Relaxed point defects in Dy9Pr6O15F11H4 (Amm2)

Each is one defect in a periodic cell, named by the atoms that it adds and removes. Nearby atoms may have rearranged, and its site needn't be the most stable one. Unless it was free, the lattice is the bulk crystal's, which may come from another functional.

Ca in place of one Dy atom (CaDy26F33H12O45Pr18, charge +1), loosely relaxed in r2SCAN:
135
Lattice="0 5.2825 -9.0637 0 5.2825 9.0637 17.8196 0 0" pbc="T T T"
O 1.74 5.283 -7.51
O 8.907 5.271 -7.487
O 16.017 5.275 -7.511
O 12.435 5.291 -7.398
O 5.391 5.293 -7.297
Dy 12.439 3.538 -6.052
Dy 5.347 3.603 -5.919
H 3.56 5.182 -5.469
H 10.73 5.193 -5.492
H 14.185 5.209 -5.499
F 17.79 5.281 -5.453
H 7.146 5.163 -5.445
O 12.434 3.834 -3.851
O 8.939 6.616 -3.86
O 12.434 6.68 -3.914
O 1.775 3.91 -3.821
O 5.341 3.948 -3.754
O 8.961 3.921 -3.805
O 15.97 3.903 -3.802
O 15.963 6.638 -3.835
O 1.818 6.661 -3.833
O 5.338 6.673 -3.839
Dy 7.236 5.28 -3.204
Dy 3.43 5.272 -3.144
Dy 10.766 5.27 -3.077
Dy 14.209 5.271 -3.055
Dy 5.369 1.798 -2.959
Dy 17.744 5.28 -3.033
Dy 5.373 8.801 -2.971
Dy 12.436 8.764 -3.048
F 7.05 3.149 -1.865
F 7.039 7.422 -1.881
F 17.808 3.124 -1.803
F 14.153 3.176 -1.763
F 10.713 7.386 -1.827
F 14.145 7.422 -1.847
F 17.798 7.443 -1.842
F 10.693 3.22 -1.716
F 3.743 3.352 -1.697
F 3.816 7.127 -1.625
O 1.733 5.28 -1.489
O 16.004 5.294 -1.468
O 8.73 5.3 -1.436
O 12.449 5.302 -1.36
O 5.342 1.321 -0.855
O 12.428 1.418 -0.874
O 12.429 9.132 -0.87
O 1.884 1.385 -0.796
O 8.878 1.354 -0.78
O 15.976 1.362 -0.786
O 5.334 9.142 -0.795
O 1.879 9.162 -0.799
O 8.916 9.212 -0.799
O 15.967 9.202 -0.804
H 7.378 5.342 -0.713
Dy 12.433 3.52 -0.063
Pr 1.865 3.54 -0.026
Pr 8.854 3.49 -0.012
Pr 15.985 3.531 -0.021
O 6.675 5.374 0.014
Pr 1.828 7.016 -0.017
Dy 12.441 7.045 -0.003
Pr 15.976 7.045 -0.012
Pr 8.905 7.092 0.004
Ca 5.346 3.386 0.141
Dy 5.33 7.181 0.207
H 3.741 5.424 0.448
H 14.187 5.348 0.544
H 10.668 5.351 0.519
F 17.812 5.285 0.586
F 10.715 2.134 1.212
F 14.144 2.112 1.229
F -0.001 2.16 1.187
F 7.065 8.432 1.201
F 10.73 8.428 1.206
F 14.142 8.443 1.213
F 17.805 8.41 1.181
F 3.66 2.064 1.344
F 7.058 2.103 1.291
F 3.648 8.479 1.289
O 12.427 3.881 2.118
O 1.867 3.933 2.212
O 8.85 3.946 2.194
O 15.969 3.921 2.214
O 8.844 6.643 2.221
O 1.845 6.65 2.233
O 12.427 6.717 2.184
O 15.976 6.652 2.231
O 5.342 3.911 2.33
O 5.349 6.783 2.328
Pr 1.796 1.769 2.98
Pr 8.914 1.765 2.975
Dy 12.441 1.788 2.963
Pr 15.974 1.755 2.99
Dy 10.682 5.285 2.974
Dy 14.194 5.284 2.976
Dy 17.795 5.286 2.998
Pr 1.788 8.804 2.989
Pr 8.918 8.803 3.015
Pr 15.968 8.807 3.013
Dy 5.349 1.827 3.057
Dy 3.606 5.295 3.066
Dy 7.06 5.292 3.094
F 10.726 3.139 4.182
F 14.138 3.141 4.209
F 17.805 3.132 4.194
F 17.796 7.418 4.22
F 7.085 3.11 4.269
F 3.641 3.181 4.335
F 10.725 7.373 4.254
F 14.145 7.379 4.266
F 7.073 7.456 4.337
F 3.649 7.408 4.38
O 1.754 5.286 4.586
O 8.886 5.27 4.595
O 16.014 5.27 4.579
O 12.43 5.237 4.688
O 5.41 5.297 4.795
Pr 1.806 3.539 6.026
Pr 8.902 3.515 6.028
Pr 15.971 3.516 6.019
Pr 1.806 7.032 6.032
Pr 8.906 7.02 6.043
Dy 12.441 6.995 6.003
Pr 15.974 7.021 6.034
H 3.587 5.201 6.592
H 7.134 5.197 6.647
H 10.696 5.317 6.594
H 14.182 5.311 6.584
F 17.817 5.282 6.65
Dy 10.699 5.279 9.027
Dy 14.196 5.28 9.024
Dy 3.601 5.285 9.052
Dy 7.087 5.284 9.055
Dy 17.786 5.278 9.057

Ca in place of one Dy atom (CaDy26F33H12O45Pr18, charge +3), loosely relaxed in r2SCAN:
135
Lattice="0 5.2825 -9.0637 0 5.2825 9.0637 17.8196 0 0" pbc="T T T"
Dy 17.699 5.284 -9.033
Dy 3.363 5.309 -8.869
O 8.981 5.229 -7.47
O 15.99 5.278 -7.503
O 1.681 5.289 -7.419
O 12.481 5.278 -7.409
O 5.16 5.259 -7.304
Pr 15.951 7.027 -6.061
Pr 15.938 3.533 -6.047
Pr 1.74 3.516 -5.947
Dy 5.283 3.595 -5.896
H 10.729 5.148 -5.486
H 7.072 5.167 -5.528
H 14.196 5.219 -5.476
H 3.522 5.018 -5.371
F 17.765 5.249 -5.408
O 12.431 6.674 -3.955
O 12.439 3.832 -3.872
O 5.317 6.58 -3.906
O 8.918 6.594 -3.875
O 8.903 3.907 -3.764
O 15.996 3.893 -3.803
O 1.804 6.611 -3.815
O 15.994 6.649 -3.83
O 1.785 3.866 -3.702
O 5.365 3.86 -3.678
Dy 7.193 5.275 -3.198
Dy 3.415 5.252 -3.09
Dy 10.816 5.271 -3.138
Dy 14.211 5.274 -3.063
Dy 17.716 5.27 -2.976
Pr 1.848 1.726 -2.922
Pr 1.777 8.707 -2.909
F 6.942 7.654 -1.964
F 10.729 7.347 -1.88
F 14.156 7.442 -1.878
F 14.169 3.167 -1.794
F 17.746 7.419 -1.785
F 6.994 2.996 -1.65
F 17.785 3.176 -1.73
F 10.743 3.314 -1.744
F 3.712 7.252 -1.741
F 3.662 3.535 -1.491
O 15.964 5.296 -1.46
O 12.495 5.326 -1.398
O 1.691 5.355 -1.395
O 8.493 5.348 -1.347
O 5.029 9.332 -1.077
O 4.945 1.27 -1.05
O 12.454 1.445 -0.875
O 12.453 9.144 -0.917
O 9.069 9.252 -0.933
O 9.098 1.395 -0.795
O 16.012 1.352 -0.794
H 7.145 5.353 -0.809
O 15.994 9.228 -0.818
O 1.781 1.416 -0.72
O 1.785 9.177 -0.724
O 6.167 5.346 -0.492
Pr 8.947 3.498 -0.056
Dy 12.456 3.554 -0.089
Pr 8.95 7.177 -0.067
Dy 5.324 3.305 0.013
Pr 15.946 3.523 -0.029
Dy 12.446 7.063 -0.043
Pr 15.935 7.061 -0.029
Pr 1.75 3.605 0.074
Pr 1.746 7.021 0.14
Dy 5.252 7.265 0.138
H 10.667 5.326 0.452
H 3.648 5.509 0.525
H 14.165 5.314 0.55
F 17.746 5.303 0.624
F 7.024 8.421 0.908
F 7 2.065 1.127
F 14.154 2.125 1.216
F 10.76 8.416 1.178
F 14.142 8.425 1.171
F 10.753 2.118 1.275
F 3.595 2.162 1.276
F 17.784 2.178 1.261
F 3.547 8.423 1.259
F 17.771 8.404 1.255
O 5.387 3.887 2.103
O 8.816 3.923 2.141
O 12.419 3.895 2.1
O 8.808 6.65 2.128
O 12.418 6.701 2.146
O 15.95 3.915 2.221
O 15.956 6.658 2.227
O 5.388 6.794 2.226
O 1.806 3.994 2.369
O 1.788 6.604 2.451
Pr 8.929 1.735 2.946
Dy 12.453 1.788 2.925
Dy 10.704 5.288 2.936
Pr 1.749 1.791 3.042
Dy 5.374 1.751 2.97
Dy 7.153 5.291 3.022
Dy 14.124 5.287 2.971
Dy 17.569 5.289 2.966
Pr 8.917 8.783 3.023
Dy 12.433 8.803 2.989
Dy 3.696 5.287 3.074
F 3.712 2.982 4.065
F 7.051 3.024 4.157
F 10.712 3.145 4.168
F 14.129 3.127 4.194
F 10.714 7.395 4.184
F 14.137 7.409 4.222
F 7.083 7.461 4.246
F 0.035 3.279 4.326
F 3.696 7.465 4.262
F 0.046 7.238 4.392
O 8.888 5.274 4.527
O 5.542 5.197 4.637
O 12.44 5.246 4.64
O 15.927 5.276 4.562
O 3.031 5.162 5.431
Dy 5.267 3.403 5.83
Pr 8.896 3.515 5.939
Dy 5.453 6.967 5.944
Dy 12.432 3.486 5.969
Pr 15.947 3.529 6.009
Pr 8.953 7.001 6.037
Dy 12.458 6.992 5.992
Pr 15.969 7.024 6.031
F 0.092 5.264 6.455
H 10.753 5.383 6.516
H 14.165 5.352 6.592
H 7.134 5.547 6.618
H 5.18 5.051 7.917
Ca 7.343 5.298 9.02
Dy 10.77 5.291 9.007
Dy 14.182 5.288 9.013

Ca in place of one Dy atom (CaDy26F33H12O45Pr18, atomic moments summing to 0.7 μB), loosely relaxed in r2SCAN:
135
Lattice="0 5.2825 -9.0637 0 5.2825 9.0637 17.8196 0 0" pbc="T T T"
O 1.747 5.283 -7.507
O 8.921 5.274 -7.508
O 16.003 5.282 -7.511
O 12.415 5.305 -7.409
O 5.412 5.291 -7.315
Pr 8.925 3.533 -6.051
Pr 15.962 3.528 -6.052
Dy 12.431 3.556 -6.047
Dy 5.365 3.611 -5.917
H 10.733 5.046 -5.484
H 3.576 5.155 -5.47
H 14.167 5.163 -5.499
F 17.788 5.287 -5.461
H 7.136 5.018 -5.443
O 12.428 6.677 -3.905
O 12.453 3.843 -3.847
O 1.771 3.91 -3.822
O 8.959 3.926 -3.807
O 15.98 3.906 -3.803
O 8.945 6.617 -3.837
O 15.956 6.638 -3.834
O 1.818 6.661 -3.831
O 5.34 6.664 -3.838
O 5.323 3.948 -3.748
Dy 3.433 5.272 -3.154
Dy 7.243 5.278 -3.213
Dy 10.76 5.265 -3.069
Dy 5.365 1.795 -2.966
Dy 14.202 5.269 -3.049
Dy 17.745 5.28 -3.038
Dy 5.37 8.806 -2.992
F 7.038 3.157 -1.865
F 7.02 7.403 -1.851
F 17.809 3.129 -1.808
F 14.171 3.173 -1.773
F 10.718 7.368 -1.795
F 14.155 7.407 -1.828
F 17.797 7.437 -1.844
F 10.705 3.204 -1.75
F 3.726 3.354 -1.699
F 3.805 7.117 -1.628
O 1.729 5.278 -1.483
O 16.013 5.292 -1.463
O 8.735 5.288 -1.436
O 12.455 5.289 -1.35
O 5.316 1.314 -0.873
O 12.455 1.407 -0.895
O 12.442 9.14 -0.883
O 8.879 1.341 -0.81
O 1.86 1.382 -0.793
O 15.994 1.362 -0.788
O 5.317 9.147 -0.818
O 1.869 9.16 -0.8
O 8.911 9.212 -0.811
O 15.977 9.201 -0.803
H 7.365 5.332 -0.703
Dy 12.429 3.501 -0.05
Pr 1.861 3.535 -0.021
Pr 8.853 3.478 -0.008
Pr 15.987 3.529 -0.02
O 6.672 5.368 0.018
Pr 1.825 7.014 -0.015
Dy 12.436 7.05 -0.006
Pr 15.975 7.043 -0.01
Pr 8.903 7.088 -0.001
Ca 5.342 3.381 0.135
Dy 5.337 7.191 0.193
H 3.753 5.412 0.442
H 10.666 5.362 0.537
H 14.181 5.343 0.564
F 17.814 5.279 0.598
F 10.716 2.205 1.041
F 7.075 2.141 1.14
F 7.072 8.421 1.148
F 10.736 8.406 1.144
F 14.135 2.145 1.17
F -0.001 2.162 1.204
F 14.145 8.44 1.189
F 17.806 8.411 1.187
F 3.663 2.078 1.296
F 3.641 8.471 1.263
O 12.408 3.876 2.145
O 1.881 3.929 2.219
O 8.85 3.946 2.215
O 15.959 3.917 2.219
O 1.851 6.648 2.233
O 8.842 6.652 2.227
O 12.429 6.727 2.192
O 15.973 6.654 2.233
O 5.362 3.898 2.348
O 5.355 6.791 2.323
Pr 1.828 1.764 2.983
Pr 8.922 1.754 2.991
Dy 12.36 1.783 2.976
Pr 15.939 1.755 2.993
Dy 10.672 5.294 2.991
Dy 14.182 5.287 2.99
Dy 17.795 5.282 3.005
Pr 1.796 8.804 2.991
Dy 5.441 1.807 3.056
Dy 3.624 5.29 3.083
Dy 7.071 5.295 3.108
F 17.803 3.119 4.187
F 17.798 7.423 4.214
F 10.731 3.242 4.323
F 14.138 3.17 4.256
F 10.737 7.356 4.293
F 14.165 7.377 4.282
F 3.639 3.208 4.384
F 7.07 3.224 4.412
F 3.633 7.401 4.387
F 7.058 7.422 4.377
O 1.734 5.288 4.589
O 8.89 5.291 4.596
O 16.035 5.271 4.583
O 12.467 5.263 4.691
O 5.361 5.313 4.787
Pr 1.794 3.542 6.024
Pr 8.904 3.53 6.027
Dy 12.441 3.5 6.005
Pr 15.974 3.519 6.02
Pr 1.799 7.032 6.034
Pr 8.905 7.03 6.036
Dy 12.449 7.01 5.999
Pr 15.984 7.023 6.034
H 3.56 5.228 6.602
H 7.116 5.238 6.647
H 10.707 5.315 6.599
H 14.204 5.299 6.596
F 17.816 5.278 6.656
Dy 3.604 5.287 9.044
Dy 7.094 5.291 9.036
Dy 10.692 5.284 9.011
Dy 14.191 5.283 9.015
Dy 17.787 5.281 9.062

Ca in place of one Dy atom (CaDy26F33H12O45Pr18, charge +2, atomic moments summing to 0.5 μB), loosely relaxed in r2SCAN:
135
Lattice="0 5.2825 -9.0637 0 5.2825 9.0637 17.8196 0 0" pbc="T T T"
Ca 6.924 5.277 -8.922
O 1.783 5.283 -7.517
O 9.042 5.326 -7.506
O 16.024 5.288 -7.519
O 12.422 5.281 -7.383
O 4.928 5.278 -7.061
H 4.067 5.328 -6.537
Dy 12.443 7.032 -6.023
H 7.066 5.417 -5.568
H 14.162 5.346 -5.504
F 17.803 5.282 -5.435
H 10.703 5.421 -5.437
O 2.001 3.878 -3.908
O 8.828 3.94 -3.874
O 12.416 3.876 -3.918
O 1.963 6.679 -3.864
O 5.365 3.851 -3.82
O 15.955 3.929 -3.846
O 15.957 6.642 -3.819
O 5.368 6.732 -3.767
O 8.831 6.696 -3.776
O 12.435 6.725 -3.84
Dy 10.684 5.296 -3.07
Dy 14.163 5.281 -3.065
Dy 3.576 5.279 -2.971
Dy 7.087 5.292 -3.022
Dy 17.7 5.283 -3.033
Dy 5.384 1.788 -2.761
Dy 5.376 8.783 -2.747
F 10.666 3.07 -1.895
F 17.802 3.129 -1.91
F 17.796 7.414 -1.87
F 7.045 3.082 -1.759
F 14.14 3.152 -1.845
F 14.146 7.349 -1.758
F 10.706 7.42 -1.789
F 3.616 3.184 -1.727
F 3.618 7.343 -1.69
F 7.011 7.45 -1.68
O 1.723 5.264 -1.498
O 8.868 5.251 -1.45
O 16.02 5.263 -1.484
O 12.393 5.234 -1.38
O 5.355 5.255 -1.254
O 8.849 1.195 -0.938
O 12.472 1.402 -0.888
O 12.473 9.138 -0.865
O 8.87 9.335 -0.873
O 1.778 1.346 -0.844
O 15.972 1.352 -0.831
O 1.794 9.189 -0.819
O 15.969 9.188 -0.808
O 5.22 1.444 -0.671
O 5.199 9.104 -0.65
Pr 8.89 3.458 -0.08
Dy 12.433 7.012 -0.074
Pr 8.904 7.077 -0.101
Pr 1.75 3.506 -0.048
Dy 12.444 3.492 -0.025
Pr 15.957 3.511 -0.034
Pr 1.75 7.023 -0.043
Pr 15.958 7.022 -0.031
Dy 10.873 10.548 0.01
Dy 5.293 3.531 0.123
Dy 5.287 6.99 0.096
H 14.171 5.238 0.513
H 10.697 5.296 0.521
H 7.093 5.236 0.593
H 3.542 5.292 0.578
F 17.774 5.27 0.571
F 17.776 2.14 1.135
F 10.736 2.173 1.054
F 17.77 8.42 1.15
F 14.154 2.11 1.19
F 3.559 2.216 1.237
F 10.749 8.415 1.154
F 14.155 8.47 1.237
F 6.986 2.118 1.319
F 3.583 8.34 1.331
F 6.944 8.534 1.415
O 8.926 3.909 2.124
O 8.88 6.673 2.107
O 12.469 6.683 2.111
O 12.444 3.833 2.158
O 1.753 3.908 2.222
O 15.967 3.905 2.212
O 1.746 6.638 2.223
O 15.966 6.644 2.211
O 5.286 3.928 2.288
O 5.322 6.583 2.257
Dy 3.398 5.265 2.904
Dy 7.277 5.277 2.873
Dy 10.762 5.283 2.907
Pr 8.908 8.855 2.932
Pr 1.742 1.755 2.979
Pr 8.921 1.754 3.005
Pr 15.958 1.753 2.999
Dy 14.193 5.273 2.973
Dy 17.716 5.272 3.004
Pr 1.719 8.798 2.955
Dy 12.45 8.763 2.97
Pr 15.957 8.809 2.982
Dy 5.396 1.931 3.196
Dy 5.353 8.58 3.155
F 7.055 7.37 4.14
F 10.714 7.47 4.124
F 10.723 3.148 4.213
F 7.069 3.212 4.153
F 14.131 3.161 4.236
F 14.133 7.427 4.204
F 17.787 7.445 4.241
F 17.786 3.121 4.254
O 9.009 5.306 4.428
F 3.88 3.53 4.517
F 3.896 7.034 4.474
O 1.739 5.278 4.557
O 15.974 5.282 4.557
O 12.43 5.317 4.656
Pr 8.83 3.61 5.936
Pr 8.841 7.028 5.866
Pr 1.811 3.526 6.001
Pr 15.953 3.526 6.012
Dy 12.412 3.563 6.004
Pr 1.819 7.034 5.986
Pr 15.958 7.039 5.996
Dy 12.416 7.066 5.997
O 6.671 5.278 6.055
H 10.701 5.243 6.548
H 3.751 5.289 6.547
H 14.17 5.237 6.573
F 17.778 5.263 6.595
H 8.823 5.394 8.086
Dy 3.457 5.284 9.023
Dy 14.245 5.274 9.008
Dy 17.744 5.277 9

Ca in place of one Dy atom (CaDy71F88H32O120Pr48, charge -1), relaxed in r2SCAN:
360
Lattice="0 10.5651 -12.0849 0 10.5651 12.0849 17.8196 0 0" pbc="T T T"
O 1.779 10.558 -10.512
O 8.935 10.559 -10.507
O 16.017 10.566 -10.516
O 5.374 10.555 -10.402
O 12.446 10.566 -10.396
Pr 1.827 8.805 -9.067
Dy 5.37 8.812 -9.076
Pr 8.911 8.809 -9.07
Dy 12.449 8.801 -9.076
Pr 15.988 8.808 -9.071
Pr 1.832 12.32 -9.074
Pr 8.908 12.318 -9.077
Dy 12.448 12.331 -9.077
Pr 15.994 12.322 -9.073
Dy 5.37 12.371 -9.111
H 3.615 10.508 -8.504
H 7.118 10.509 -8.496
H 10.714 10.556 -8.488
H 14.194 10.562 -8.501
F 17.812 10.562 -8.472
F 17.812 7.419 -7.854
F 0.002 13.706 -7.862
F 10.743 13.712 -7.855
F 3.657 7.396 -7.827
F 7.08 7.41 -7.844
F 10.751 7.411 -7.848
F 14.159 7.398 -7.831
F 3.649 13.737 -7.805
F 7.088 13.723 -7.822
F 14.159 13.73 -7.835
O 5.364 9.145 -6.889
O 12.459 9.144 -6.892
O 5.365 11.981 -6.912
O 12.458 11.985 -6.894
O 1.818 9.197 -6.826
O 8.92 9.202 -6.831
O 15.986 9.199 -6.831
O 1.827 11.925 -6.833
O 8.913 11.919 -6.838
O 15.988 11.93 -6.833
Dy 5.371 7.048 -6.067
Dy 12.448 7.044 -6.055
Dy 3.608 10.56 -6.076
Dy 7.115 10.561 -6.078
Dy 10.701 10.563 -6.074
Dy 14.213 10.564 -6.071
Dy 5.371 14.078 -6.063
Pr 8.911 14.089 -6.051
Dy 12.449 14.083 -6.056
Pr 15.992 14.09 -6.052
Pr 1.827 7.037 -6.048
Pr 8.911 7.035 -6.05
Pr 15.989 7.037 -6.05
Dy 0.004 10.563 -6.047
Pr 1.827 14.088 -6.049
H 3.618 5.294 -5.494
H 7.113 5.292 -5.484
H 10.711 5.288 -5.473
H 14.194 5.272 -5.477
F 17.813 5.284 -5.46
H 7.12 15.849 -5.464
H 10.714 15.846 -5.467
H 14.195 15.845 -5.478
F 17.815 15.847 -5.451
H 3.614 15.851 -5.473
F 3.651 8.447 -4.817
F 7.085 8.437 -4.83
F 10.752 8.434 -4.825
F 14.16 8.443 -4.813
F 17.813 8.423 -4.833
F 3.66 12.68 -4.814
F 7.075 12.691 -4.829
F 10.749 12.696 -4.828
F 14.16 12.685 -4.814
F 17.816 12.706 -4.834
O 1.796 10.565 -4.472
O 8.915 10.566 -4.467
O 16.016 10.564 -4.472
O 5.374 10.559 -4.356
O 12.45 10.563 -4.355
O 5.363 3.887 -3.906
O 12.455 3.86 -3.869
O 5.364 6.713 -3.898
O 12.46 6.699 -3.872
O 5.364 14.425 -3.876
O 12.457 14.427 -3.872
O 5.365 17.275 -3.86
O 12.457 17.265 -3.872
O 1.804 3.92 -3.82
O 8.933 3.925 -3.826
O 15.993 3.915 -3.808
O 1.814 6.646 -3.811
O 8.924 6.642 -3.816
O 15.987 6.644 -3.811
O 1.826 14.482 -3.809
O 8.913 14.487 -3.814
O 15.988 14.483 -3.811
O 1.825 17.211 -3.808
O 8.915 17.206 -3.813
O 15.988 17.212 -3.81
Dy 7.091 5.287 -3.052
Dy 10.695 5.28 -3.05
Dy 3.607 15.848 -3.05
Dy 7.115 15.848 -3.053
Dy 10.702 15.846 -3.052
Dy 14.213 15.847 -3.05
Dy 0.014 5.279 -3.025
Dy 3.631 5.286 -3.048
Dy 14.214 5.28 -3.047
Pr 1.826 8.805 -3.028
Dy 5.37 8.788 -3.025
Pr 8.913 8.808 -3.03
Dy 12.45 8.796 -3.036
Pr 15.992 8.804 -3.029
Pr 1.827 12.321 -3.029
Dy 5.37 12.321 -3.039
Pr 8.91 12.32 -3.031
Dy 12.449 12.327 -3.035
Pr 15.992 12.322 -3.03
Dy 0.003 15.846 -3.027
H 3.624 10.572 -2.454
H 14.195 10.566 -2.456
H 7.109 10.572 -2.444
H 10.711 10.573 -2.447
F 17.816 10.565 -2.431
F 3.659 3.114 -1.887
F 7.076 3.104 -1.897
F 0.012 3.139 -1.801
F 10.732 3.149 -1.795
F 14.159 3.157 -1.793
F 0.001 7.42 -1.81
F 3.646 7.435 -1.833
F 7.091 7.444 -1.844
F 10.746 7.412 -1.807
F 14.16 7.404 -1.792
F 3.658 13.72 -1.794
F 7.077 13.711 -1.807
F 10.75 13.714 -1.805
F 14.16 13.724 -1.794
F 17.815 13.705 -1.809
F 3.65 17.952 -1.781
F 7.086 17.961 -1.795
F 10.75 17.974 -1.803
F 14.159 17.969 -1.792
F 17.815 17.983 -1.809
O 1.821 5.272 -1.451
O 16.018 5.281 -1.452
O 1.796 15.842 -1.452
O 16.014 15.847 -1.452
O 5.371 5.325 -1.406
O 8.894 5.272 -1.448
O 8.916 15.842 -1.448
O 12.446 5.281 -1.333
O 5.373 15.831 -1.337
O 12.45 15.846 -1.333
O 5.363 1.311 -0.903
O 12.453 1.419 -0.852
O 12.456 9.144 -0.852
O 5.364 11.977 -0.854
O 12.459 11.982 -0.851
O 12.458 19.709 -0.851
O 1.845 1.362 -0.79
O 8.895 1.356 -0.796
O 15.991 1.364 -0.788
O 5.365 9.132 -0.84
O 1.826 9.202 -0.787
O 8.914 9.207 -0.792
O 15.989 9.198 -0.789
O 1.824 11.927 -0.789
O 8.915 11.921 -0.795
O 15.987 11.927 -0.789
O 5.364 19.664 -0.827
O 1.812 19.758 -0.781
O 8.925 19.763 -0.787
O 15.988 19.764 -0.788
Dy 0.012 0 -0.002
Pr 1.883 3.521 -0.011
Ca 5.369 3.481 -0.038
Pr 8.856 3.522 -0.014
Dy 12.435 3.516 -0.014
Pr 16 3.525 -0.007
Pr 1.838 7.037 0.002
Dy 5.369 6.993 -0.006
Pr 8.899 7.032 -0.001
Dy 12.448 7.044 -0.013
Pr 15.995 7.036 -0.006
Dy 0.004 10.563 -0.004
Dy 3.61 10.557 -0.029
Dy 7.113 10.557 -0.031
Dy 10.702 10.563 -0.03
Dy 14.213 10.562 -0.027
Pr 1.827 14.086 -0.009
Dy 5.37 14.071 -0.019
Pr 8.911 14.088 -0.012
Dy 12.451 14.081 -0.014
Pr 15.99 14.088 -0.009
Pr 1.828 17.601 -0.005
Dy 5.37 17.591 -0.006
Pr 8.91 17.599 -0.008
Dy 12.449 17.612 -0.014
Pr 15.991 17.605 -0.007
F 0.01 5.274 0.582
H 10.696 5.276 0.568
H 14.196 5.297 0.564
H 3.616 5.492 0.571
H 7.114 5.494 0.577
H 3.622 15.845 0.564
H 7.11 15.845 0.572
H 10.715 15.841 0.572
H 14.195 15.844 0.563
F 17.814 15.844 0.586
F 0.013 2.149 1.206
F 10.733 2.14 1.21
F 14.158 2.118 1.231
F 10.752 8.44 1.222
F 14.159 8.443 1.234
F 17.814 8.437 1.216
F 7.085 8.455 1.245
F 3.659 12.687 1.225
F 7.077 12.698 1.21
F 10.75 12.697 1.214
F 14.159 12.685 1.228
F 17.815 12.703 1.212
F 3.652 19 1.24
F 7.083 18.989 1.225
F 10.753 18.992 1.218
F 14.158 19.01 1.23
F 17.812 18.984 1.216
F 3.657 2.069 1.288
F 7.079 2.081 1.274
F 3.649 8.466 1.259
O 1.797 10.57 1.568
O 8.918 10.569 1.573
O 16.012 10.565 1.569
O 5.374 10.575 1.684
O 12.45 10.565 1.69
O 1.853 3.923 2.22
O 5.364 3.895 2.233
O 8.889 3.929 2.215
O 12.455 3.861 2.169
O 15.988 3.917 2.231
O 15.994 6.647 2.234
O 1.798 6.657 2.25
O 5.363 6.72 2.211
O 8.936 6.652 2.244
O 12.455 6.701 2.172
O 5.364 14.427 2.165
O 12.458 14.427 2.17
O 1.826 14.483 2.229
O 8.914 14.488 2.224
O 15.986 14.482 2.23
O 1.822 17.208 2.234
O 8.917 17.203 2.228
O 15.985 17.21 2.232
O 5.364 17.265 2.179
O 12.46 17.265 2.17
Dy 0.014 5.283 3.014
Dy 3.631 5.291 2.998
Dy 7.092 5.292 2.996
Dy 10.693 5.282 2.989
Dy 14.213 5.281 2.99
Pr 1.826 8.813 3.019
Dy 5.37 8.806 3.006
Pr 8.912 8.815 3.016
Dy 12.449 8.798 3.008
Pr 15.991 8.807 3.014
Pr 1.827 12.324 3.013
Dy 5.37 12.331 3.006
Pr 8.911 12.322 3.01
Dy 12.45 12.329 3.009
Pr 15.989 12.322 3.014
Dy 0 15.847 3.015
Dy 10.704 15.847 2.99
Dy 14.213 15.846 2.994
Dy 3.606 15.85 2.991
Dy 7.117 15.85 2.988
H 3.619 10.582 3.583
H 7.114 10.581 3.592
H 10.713 10.572 3.596
H 14.195 10.57 3.588
F 17.815 10.567 3.608
F 10.751 7.415 4.247
F 17.813 7.426 4.242
F 3.659 13.73 4.245
F 7.078 13.716 4.228
F 10.749 13.715 4.235
F 17.814 13.707 4.227
F 3.653 7.406 4.271
F 7.082 7.42 4.255
F 14.158 7.399 4.252
F 14.16 13.728 4.252
O 1.79 5.281 4.595
O 8.922 5.28 4.601
O 16.016 5.283 4.59
O 1.794 15.847 4.585
O 8.917 15.847 4.59
O 16.014 15.845 4.589
O 5.376 5.297 4.739
O 12.448 5.281 4.712
O 5.375 15.844 4.696
O 12.449 15.845 4.709
O 12.459 9.146 5.191
O 5.364 9.156 5.192
O 8.915 11.925 5.246
O 5.365 11.986 5.187
O 12.459 11.984 5.192
O 1.824 9.204 5.258
O 8.916 9.208 5.252
O 15.986 9.201 5.254
O 1.823 11.93 5.251
O 15.987 11.929 5.254
Pr 1.829 7.039 6.038
Pr 8.909 7.036 6.036
Dy 12.448 7.047 6.029
Pr 15.99 7.039 6.035
Dy 5.369 7.062 6.043
Dy 0.003 10.565 6.037
Dy 3.609 10.57 6.016
Dy 7.114 10.569 6.014
Dy 10.701 10.565 6.013
Dy 14.213 10.564 6.015
Pr 1.827 14.092 6.031
Dy 5.371 14.085 6.018
Pr 8.911 14.095 6.029
Dy 12.45 14.082 6.032
Pr 15.99 14.09 6.037
F 7.082 12.705 7.244
F 17.815 12.703 7.247
F 3.661 8.447 7.269
F 7.074 8.437 7.255
F 10.748 8.433 7.259
F 14.159 8.443 7.273
F 17.817 8.423 7.252
F 3.653 12.697 7.255
F 10.75 12.694 7.255
F 14.16 12.685 7.274
O 1.796 10.568 7.608
O 8.915 10.567 7.612
O 16.018 10.564 7.612
O 5.373 10.584 7.732
O 12.449 10.563 7.729
Pr 8.91 12.322 9.049
Pr 1.834 8.81 9.06
Dy 5.371 8.822 9.068
Pr 8.905 8.811 9.059
Dy 12.447 8.8 9.05
Pr 15.991 8.808 9.058
Pr 1.83 12.325 9.051
Dy 12.448 12.327 9.051
Pr 15.993 12.32 9.058
Dy 5.367 12.358 9.057
H 7.115 10.447 9.631
H 3.615 10.454 9.623
H 10.709 10.561 9.637
H 14.195 10.568 9.628
F 0 10.565 9.655
Dy 3.627 10.55 12.055
Dy 7.095 10.55 12.052
Dy 10.694 10.565 12.056
Dy 14.213 10.567 12.055
